Relaxed crystal structures

Ti3ON3 (I-43m), relaxed in r2SCAN:
{"group": "I-43m", "cell": {"a": 8.417}, "sites": [["Ti", "24g", 0.1215, 0.1215, 0.3714], ["O", "8c", 0.1445, 0.1445, 0.1445], ["N", "24g", 0.1233, 0.1233, 0.6137]]}

Nb3ON3 (I-43m), relaxed in r2SCAN:
{"group": "I-43m", "cell": {"a": 8.653}, "sites": [["Nb", "24g", 0.1221, 0.1221, 0.372], ["O", "8c", 0.1347, 0.1347, 0.1347], ["N", "24g", 0.127, 0.127, 0.6267]]}

Hf3ON3 (I-43m), relaxed in r2SCAN:
{"group": "I-43m", "cell": {"a": 9.03}, "sites": [["Hf", "24g", 0.1223, 0.1223, 0.3716], ["O", "8c", 0.1468, 0.1468, 0.1468], ["N", "24g", 0.1239, 0.1239, 0.6125]]}

Zr3ON3 (I-43m), relaxed in r2SCAN:
{"group": "I-43m", "cell": {"a": 9.166}, "sites": [["Zr", "24g", 0.1215, 0.1215, 0.3721], ["O", "8c", 0.1499, 0.1499, 0.1499], ["N", "24g", 0.1228, 0.1228, 0.6099]]}

Nb3N4 (I-43m), relaxed in r2SCAN:
{"group": "I-43m", "cell": {"a": 8.685}, "sites": [["Nb", "24g", 0.1208, 0.1208, 0.3635], ["N", "8c", 0.1338, 0.1338, 0.1338], ["N", "24g", 0.1288, 0.1288, 0.6218]]}

Hf4N3 (I-43m), relaxed in r2SCAN:
{"group": "I-43m", "cell": {"a": 9.046}, "sites": [["N", "24g", 0.1248, 0.1248, 0.3753], ["Hf", "8c", 0.1264, 0.1264, 0.1264], ["Hf", "24g", 0.1256, 0.1256, 0.6201]]}

Hf3ON3 (I-43m), relaxed in r2SCANh:
{"group": "I-43m", "cell": {"a": 9.033}, "sites": [["Hf", "24g", 0.1221, 0.1221, 0.3719], ["O", "8c", 0.1481, 0.1481, 0.1481], ["N", "24g", 0.1235, 0.1235, 0.6115]]}

Sc3HfN3 (I-43m), relaxed in r2SCAN:
{"group": "I-43m", "cell": {"a": 9.04}, "sites": [["N", "24g", 0.1252, 0.1252, 0.3701], ["Hf", "8c", 0.1315, 0.1315, 0.1315], ["Sc", "24g", 0.1254, 0.1254, 0.6141]]}

Lu4N3 (I-43m), relaxed in PBEsol:
{"group": "I-43m", "cell": {"a": 9.457}, "sites": [["N", "24g", 0.1257, 0.1257, 0.3743], ["Lu", "8c", 0.134, 0.134, 0.134], ["Lu", "24g", 0.1245, 0.1245, 0.6168]]}

Y4N3 (I-43m), relaxed in PBEsol:
{"group": "I-43m", "cell": {"a": 9.793}, "sites": [["N", "24g", 0.1259, 0.1259, 0.3743], ["Y", "8c", 0.1361, 0.1361, 0.1361], ["Y", "24g", 0.1242, 0.1242, 0.6157]]}

Sc3O4 (I-43m), relaxed in r2SCAN:
{"group": "I-43m", "cell": {"a": 8.887}, "sites": [["Sc", "24g", 0.1219, 0.1219, 0.3679], ["O", "8c", 0.1484, 0.1484, 0.1484], ["O", "24g", 0.1237, 0.1237, 0.6084]]}

MgSc3N3 (I-43m), relaxed in r2SCAN:
{"group": "I-43m", "cell": {"a": 8.998}, "sites": [["N", "24g", 0.125, 0.125, 0.3784], ["Mg", "8c", 0.1316, 0.1316, 0.1316], ["Sc", "24g", 0.125, 0.125, 0.6171]]}
